Relaxed structures from a DFT study of an O vacancy near the interface of amorphous Al2O3 on amorphous InGaZn4O7

They can include metastable forms and reference structures, such as a clean host or a free molecule. Learned potentials proposed many of the starting structures, and made any amorphous part.

A periodic cell (Al104Ga22In22O309Zn88, charge +2), relaxed in HSE06:
545
Lattice="11 11 0 -11 11 0 0 0 25.5228" pbc="T T T"
O -8.814 11.336 0.006
Al 3.642 12.33 0.014
Al -7.377 12.36 0.072
Zn 0.552 12.376 0.104
Zn 3.557 15.381 0.068
Zn 3.328 4.369 0.174
O -2.432 7.788 0.163
Zn 5.156 8.607 0.2
O 5.514 14.923 0.169
Al -0.368 15.611 0.177
O -2.331 18.733 0.192
Zn 0.594 1.39 0.262
Al -0.309 4.613 0.34
O -5.709 14.893 0.322
Zn 2.275 17.947 0.324
Zn 2.199 7.047 0.421
Zn -0.486 7.935 0.433
Zn -5.886 8.617 0.37
O 7.124 9.692 0.405
Ga 6.698 11.448 0.472
Ga -4.353 11.501 0.53
Zn -0.41 18.903 0.547
O -4.008 9.732 0.566
In -3.42 5.843 0.687
O 3.289 8.867 0.723
O -7.774 8.838 0.794
In -3.38 16.791 0.825
O 6.03 7.174 1.309
O -4.988 7.2 1.43
O 2.984 16.613 1.432
O 2.942 5.669 1.482
Zn -2.365 13.273 1.465
Zn 8.636 13.277 1.502
O -7.075 12.854 1.732
O 3.97 12.861 1.662
O -0.522 12.561 1.78
O -0.541 1.565 1.875
In 7.774 8.496 2.05
O -0.163 15.482 1.974
O -3.222 3.961 2.083
O -0.125 4.495 2.122
O 0.891 7.653 2.088
In -3.245 8.462 2.107
O 6.866 12.322 2.078
O -4.144 12.375 2.127
O -3.245 14.964 2.088
O 0.859 18.594 2.11
In -5.328 14.184 2.337
In 5.73 14.187 2.261
Zn 4.491 6.532 2.354
Zn 4.458 17.523 2.389
O -2.357 6.583 2.53
Zn 1.319 16.673 2.534
Zn 1.325 5.748 2.625
Zn -8.617 8.897 2.637
Zn 2.437 8.947 2.589
O -2.419 17.59 2.602
Zn -0.237 10.908 2.791
Zn 10.759 10.897 2.84
O -1.454 9.379 2.929
O -1.446 20.362 2.926
O -9.305 10.671 3.036
O 1.708 10.704 2.959
Ga 3.061 11.981 3.032
Ga -7.955 11.951 3.095
Zn 0.35 13.835 3.081
Zn 0.348 2.818 3.19
O 4.859 4.902 3.338
O 4.88 15.872 3.3
In -2.06 4.84 3.647
Zn -0.481 7.748 3.557
O -7.201 7.908 3.634
O 3.819 7.921 3.601
O -4.04 9.587 3.629
O 6.957 9.582 3.58
Zn -0.492 18.726 3.602
In -2.074 15.822 3.678
O 2.182 2.457 3.829
O 4.4 11.029 3.832
Zn 6.302 11.647 3.847
O 2.187 13.481 3.75
O -6.589 11.012 3.863
Zn -4.689 11.637 3.877
O 5.574 13.543 4.346
Zn 5.306 8.946 4.436
O -5.465 13.539 4.397
O 1.946 16.468 4.412
O 1.949 5.489 4.474
Zn -5.712 8.946 4.451
Ga -2.356 10.012 4.577
Ga 8.633 10.006 4.569
O -0.759 14.422 4.628
In 3.434 14.879 4.62
O -0.792 3.411 4.703
In 3.41 3.885 4.686
Zn -5.24 5.719 4.833
O 10.267 11.149 4.801
O -0.727 11.168 4.771
O 0.925 8.389 4.878
Zn -5.26 16.735 4.865
O 0.92 19.368 4.898
O -1.031 6.316 5.006
O -1.035 17.292 5.018
Zn 2.62 7.346 5.072
Zn 2.605 18.307 5.086
O -3.414 5.03 5.289
Zn -10.037 10.299 5.335
Zn 0.959 10.316 5.312
O 7.662 11.408 5.338
O -3.43 16.028 5.308
O -3.326 11.412 5.368
O -4.657 7.374 5.558
O 6.345 7.387 5.565
Zn -6.727 11.487 5.745
Zn 4.259 11.483 5.715
In 0.4 15.834 5.728
O -2.062 19.612 5.724
In 0.377 4.844 5.756
O -2.068 8.626 5.75
Ga -2.882 6.874 5.904
Zn 9.416 12.535 5.941
Ga -2.884 17.874 5.905
Zn -1.591 12.511 5.957
O 4.643 4.646 6.114
O 4.639 15.638 6.076
O -5.92 9.743 6.213
O 5.083 9.752 6.186
O -8.579 11.241 6.22
O 2.413 11.243 6.207
In -4.556 14.23 6.206
In 6.45 14.221 6.178
In -0.271 7.927 6.61
In -0.28 18.918 6.636
O 1.82 3.603 6.677
O 1.813 14.596 6.673
O 3.249 7.746 6.85
Zn -4.366 10.795 6.924
Zn 6.626 10.815 6.906
O 3.248 18.729 6.854
Zn 1.53 1.68 7.041
O -5.607 12.458 7.044
O 5.372 12.464 7.013
Zn 1.527 12.677 7.042
O 8.185 13.444 7.143
O -2.801 13.47 7.141
Zn -5.665 8.13 7.24
Zn 5.333 8.153 7.242
O 0.563 6.166 7.433
O 0.725 9.51 7.433
Zn -8.199 9.593 7.445
Zn 2.785 9.604 7.446
O 0.574 17.151 7.426
O 0.73 20.503 7.44
O -0.29 1.481 7.597
O -0.293 12.476 7.595
O -2.246 6.929 7.72
O -2.23 17.948 7.718
Zn 4.694 5.123 7.999
Zn 4.69 16.116 7.966
Zn 2.338 6.798 8.237
O -4.74 15.043 8.214
O 6.26 15.043 8.184
Zn 2.338 17.791 8.248
O 6.759 9.646 8.438
Zn -1.295 2.862 8.547
Ga 1.978 3.849 8.536
O -5.391 6.752 8.54
O 5.617 6.765 8.537
O -4.229 9.636 8.456
Zn -1.29 13.867 8.547
Ga 1.978 14.846 8.529
Zn -6.759 12.189 8.59
Zn 4.244 12.194 8.575
Zn 0.048 21.842 8.65
Zn 0.046 10.84 8.654
Zn -3.687 5.63 8.837
Zn -4 13.359 8.806
Zn 6.999 13.371 8.803
Zn -3.684 16.63 8.85
O -7.157 10.309 8.932
O 3.843 10.312 8.926
O -8.434 13.135 8.904
O 2.569 13.134 8.902
Zn -0.747 5.725 8.971
Zn -0.732 16.719 8.971
O 3.119 5.136 9.13
In 8.322 8.529 9.147
O 3.128 16.127 9.122
In -2.66 8.517 9.152
O -2.207 4.471 9.341
O -2.2 15.478 9.344
O 0.402 4.017 9.426
O 0.407 15.009 9.43
O -1.481 10.129 9.703
O 9.516 10.129 9.695
O 2.347 7.759 9.85
O -5.309 12.401 9.943
O 5.693 12.406 9.934
O 2.358 18.754 9.862
Zn -5.287 10.243 10.095
Zn 5.702 10.246 10.087
O -2.43 13.045 10.075
O 8.569 13.045 10.082
O -0.543 7.131 10.279
O -9.823 10.964 10.258
O 1.183 10.969 10.256
O -0.525 18.124 10.279
O -3.452 7.089 10.417
Zn -5.46 7.281 10.4
Zn 5.539 7.279 10.4
O -3.451 18.091 10.411
In -8.141 9.619 10.696
In 2.856 9.62 10.694
Ga -2.421 11.376 10.827
Ga 8.574 11.372 10.82
In -8.854 12.693 10.979
In 2.154 12.695 10.979
Ga -2.567 3.681 11.108
Ga 1.098 7.271 11.071
Ga -2.568 14.675 11.107
Ga 1.108 18.268 11.081
Zn 3.473 5.101 11.234
O -6.23 8.846 11.243
O 4.766 8.843 11.239
Zn 3.489 16.102 11.227
Zn 0.413 4.405 11.388
Zn -0.201 9.976 11.408
O -3.808 10.386 11.369
O 7.191 10.368 11.354
Ga -5.592 13.47 11.397
Ga 5.416 13.467 11.399
O -4.386 14.886 11.362
O 6.617 14.888 11.367
Zn 0.424 15.399 11.392
Zn -0.206 20.968 11.402
O -7.292 14.18 11.517
O 3.718 14.182 11.524
Zn -2.009 6.958 11.736
Zn -2 17.941 11.717
O -1.395 4.933 11.848
O -7.527 11.32 11.83
O 3.486 11.321 11.826
O -1.387 15.926 11.842
O -6.044 6.143 11.947
O 4.949 6.137 11.94
O 1.713 5.775 12.058
O 1.209 8.816 12.056
O 1.726 16.77 12.06
O 1.207 19.816 12.068
O 0.734 2.66 12.155
O -1.195 11.431 12.175
O 9.789 11.414 12.18
O 0.748 13.659 12.166
O -1.586 19.632 12.649
O -1.583 8.649 12.662
Zn -4.518 5.303 12.777
Zn -4.537 16.283 12.778
O -2.523 2.636 12.902
O -2.532 13.631 12.885
Zn 4.722 7.841 12.967
Zn -6.26 7.851 12.976
Zn -3.241 9.583 13.024
Zn 7.766 9.574 13.013
Ga -0.799 1.966 13.117
O -5.372 12.633 13.138
O 5.644 12.624 13.138
Ga -0.799 12.978 13.128
Al -6.884 11.542 13.424
Al 4.124 11.537 13.424
O -2.991 6.236 13.622
O -3.003 17.208 13.607
Zn 0.031 8.581 13.703
Zn 0.019 19.563 13.699
Zn -1.325 5.281 13.798
Zn -1.334 16.265 13.79
O 3.014 7.534 13.89
O 3.015 18.537 13.885
Al 2.014 6.076 14.029
Al 2.025 17.071 14.023
Zn 1.577 2.709 14.144
O -4.656 8.322 14.106
O 6.33 8.287 14.106
Ga -3.877 13.411 14.107
Ga 7.122 13.426 14.111
Zn -6.686 14.253 14.079
Zn 4.315 14.261 14.068
O 2.743 4.442 14.245
O 0.237 6.669 14.249
Zn 1.584 13.686 14.15
O 2.735 15.436 14.249
O 0.242 17.652 14.245
O -6.777 9.987 14.331
O 4.228 9.98 14.33
O -7.808 12.662 14.312
O 3.208 12.664 14.31
O 6.192 15.067 14.34
O 0.227 1.24 14.402
O -0.443 3.738 14.4
O 0.21 12.25 14.426
O -0.468 14.718 14.392
O -4.808 15.056 14.356
O -3.782 10.634 14.607
O 7.223 10.593 14.612
Al -8.143 8.926 14.937
Al 2.859 8.922 14.95
O 1.244 9.628 14.863
O 1.21 20.591 14.918
Al -3.424 7.318 14.975
Al -3.436 18.283 14.953
Al 5.788 9.725 15.222
Al -5.207 9.756 15.239
Al -10.632 11.023 15.566
Al 0.381 11.011 15.57
O -3.19 12.885 15.759
O 7.782 12.869 15.777
O -1.97 18.848 15.784
O -1.966 7.841 15.857
O 4.385 5.699 16.028
O 1.85 6.022 16.005
O -1.273 10.429 15.965
O 9.712 10.445 15.956
Al -2.862 11.177 15.971
Al 8.104 11.167 15.985
O 4.359 16.693 16.023
O 1.85 17.023 16.017
Al -0.23 3.794 16.113
Al 0.21 6.71 16.069
Al -0.255 14.746 16.106
Al -5.1 15.741 16.074
Al 5.902 15.774 16.053
Al 0.205 17.664 16.056
Al 2.978 4.449 16.154
O -4.161 6.367 16.242
O -6.424 14.242 16.177
O 4.6 14.249 16.166
Al 2.974 15.438 16.155
O 1.5 3.274 16.268
O 1.49 14.277 16.266
O -4.085 17.323 16.277
O -5.677 11.148 16.537
O 5.351 11.154 16.526
O -0.89 5.431 16.599
O -7.819 8.436 16.584
O 3.187 8.419 16.598
O -0.919 16.404 16.561
O 6.299 8.849 16.687
O -4.643 8.896 16.69
Al -1.288 19.967 16.895
O -3.611 4.151 16.983
Al -1.26 8.972 16.97
O -3.637 15.114 17.034
O 0.332 8.183 17.085
O -10.151 11.57 17.086
O 0.91 11.566 17.07
Al -6.193 12.753 17.091
Al 4.847 12.77 17.087
O -1.162 2.897 17.236
O 0.261 19.096 17.175
O -1.156 13.861 17.258
Al 3.519 6.514 17.397
Al 3.52 17.483 17.414
Al 1.608 2.015 17.526
Al -2.461 5.373 17.53
Al 1.62 13.025 17.535
Al -3.049 13.489 17.531
Al 7.976 13.543 17.508
Al -2.492 16.37 17.491
O 7.741 10.914 17.734
O -3.259 11.029 17.721
Al -4.561 7.463 17.791
Al 6.46 7.456 17.812
Al 1.92 8.65 17.832
Al 1.918 19.636 17.794
O 3.079 4.745 17.941
Al 6.063 10.196 17.92
O -7.745 12.485 17.926
O 3.292 12.545 17.933
O 3.086 15.726 17.949
Al -4.917 10.239 17.951
O -4.86 13.269 18.194
O 6.181 13.305 18.2
O -5.971 6.589 18.442
O 5.043 6.596 18.438
O -3.21 6.599 18.574
O 2.44 7.209 18.636
O -3.108 17.666 18.577
O 2.437 18.218 18.627
O -1.525 20.325 18.643
O -1.491 9.455 18.672
O -8.916 10.006 18.839
O 2.179 10.042 18.831
O 1.077 2.949 18.921
O 1.099 13.965 18.933
O 8.816 12.825 19.047
Al -0.816 3.065 19.081
O -1.858 4.554 19.097
O -4.949 8.83 19.075
O 6.072 8.829 19.104
O -2.219 12.914 19.112
Al -0.812 14.094 19.107
O -1.815 15.619 19.071
O 5.059 11.084 19.241
Al 8.959 11.062 19.224
Al -2.051 11.151 19.247
Al -7.746 11.282 19.229
Al 3.299 11.328 19.213
O -5.982 11.063 19.305
Al 2.48 4.199 19.482
Al 2.497 15.19 19.499
Al -0.915 19.023 19.614
Al -5.3 14.076 19.668
Al 5.739 14.118 19.679
O -4.551 4.694 20.047
Al -0.965 8.507 20.049
O -4.592 15.678 19.967
O 1.147 16.36 20.041
O 1.113 5.318 20.064
Al -2.808 5.645 20.145
Al -5.791 5.949 20.075
Al 5.16 5.924 20.057
O -7.092 14.094 20.07
O 3.957 14.113 20.129
Al -2.881 16.558 20.149
O 0.76 8.421 20.173
O 0.655 19.334 20.199
Al 2.036 6.965 20.335
O -0.314 11.286 20.294
Al 2.121 17.957 20.342
Al -9.922 10.089 20.433
Al 1.179 10.166 20.44
O 10.534 11.146 20.384
O -1.627 6.996 20.453
Al -5.917 8.66 20.545
O 3.556 5.562 20.625
Al 5.131 8.625 20.592
O -3.246 10.815 20.552
O 7.798 10.754 20.594
O 3.588 16.592 20.628
Al 6.095 11.325 20.672
O -1.752 17.999 20.652
Al -4.913 11.323 20.793
O -8.643 11.389 20.763
O 2.496 11.396 20.787
O -0.488 3.013 20.917
O -7.651 8.374 20.948
O -0.459 14.084 20.942
O 3.414 8.31 20.986
O -5.122 13.039 21.089
O 5.95 13.024 21.072
O 5.936 7.108 21.169
O -5.124 7.172 21.181
Al 0.511 4.383 21.401
Al 0.51 15.472 21.399
O -1.458 9.199 21.623
O 5.42 10.023 21.64
Al -0.266 1.448 21.691
O -5.687 9.993 21.654
Al -0.271 12.493 21.677
Al -6.758 13.581 21.774
Al 4.358 13.613 21.83
O -2.68 16.153 21.918
O 2.099 3.769 22.012
O -2.657 5.604 22.015
O 2.105 14.858 22.033
O 1.873 6.648 22.138
O 1.946 17.718 22.137
Al -1.956 7.343 22.168
Al -2.579 10.487 22.217
Al 8.281 10.798 22.273
O 1.002 10.064 22.379
Al -1.617 17.646 22.373
O 0.892 21.085 22.351
Al 3.237 5.303 22.488
O -1.783 12.161 22.53
Al 3.291 16.36 22.502
Al -8.657 11.318 22.554
Al 2.372 11.317 22.574
O 9.221 12.27 22.61
Al 3.069 8.025 22.75
Al -7.953 8.102 22.743
O -7.054 12.135 22.723
O -0.262 16.32 22.72
O 4.001 12.153 22.762
O -6.434 15.01 22.787
O 4.718 15.079 22.803
O 1.058 1.602 22.933
O -0.258 4.848 22.942
O 1.109 12.625 22.887
Al 6.082 7.041 23.022
O -3.35 7.995 22.988
O -4.135 11.249 23.041
Al -4.994 7.255 23.074
O 6.848 11.459 23.12
O 4.284 6.745 23.15
O -6.745 6.839 23.161
O -3.088 18.369 23.151
O -0.417 18.685 23.153
O -0.541 7.506 23.254
Al 5.098 10.648 23.329
O -3.474 3.48 23.435
Al -2.069 4.686 23.359
Al -0.344 9.313 23.372
Al -5.905 10.577 23.378
O 8.987 9.744 23.453
O 3.366 9.816 23.453
O -7.752 9.878 23.475
Al -2.979 15.665 23.535
Al -0.247 20.355 23.5
Al -3.107 12.575 23.62
O -3.873 14.146 23.57
Al 0.887 17.462 23.602
Al 1.629 3.261 23.744
Al 0.837 6.371 23.653
Al 7.899 12.816 23.662
Al 1.705 14.261 23.724
O 5.986 8.705 23.927
O -1.983 9.961 23.885
Al 6.01 15.296 24.02
O 2.242 5.072 24.075
O -5.255 8.882 24.083
O 2.307 16.123 24.088
O -4.476 16.547 24.095
O -4.439 5.933 24.219
O 2.008 7.857 24.208
Al -5.346 14.988 24.15
O 1.977 18.928 24.23
Al 7.825 8.674 24.415
Al -3.277 8.929 24.545
O 3.038 13.737 24.749
O -7.998 13.727 24.754
O 0.351 14.205 24.925
Al 2.17 9.568 24.96
O 0.397 3.185 25.098
O -1.921 4.782 25.136
O 0.35 9.515 25.071
Al -8.831 9.599 25.05
O 5.069 11.352 25.081
O -5.936 11.473 25.067
O -2.047 15.743 25.052
O 0.309 20.594 25.164
O -2.906 12.401 25.333
O 8.1 12.469 25.326
O 0.315 17.188 25.332
O 0.35 6.18 25.418
O 2.184 11.337 25.375
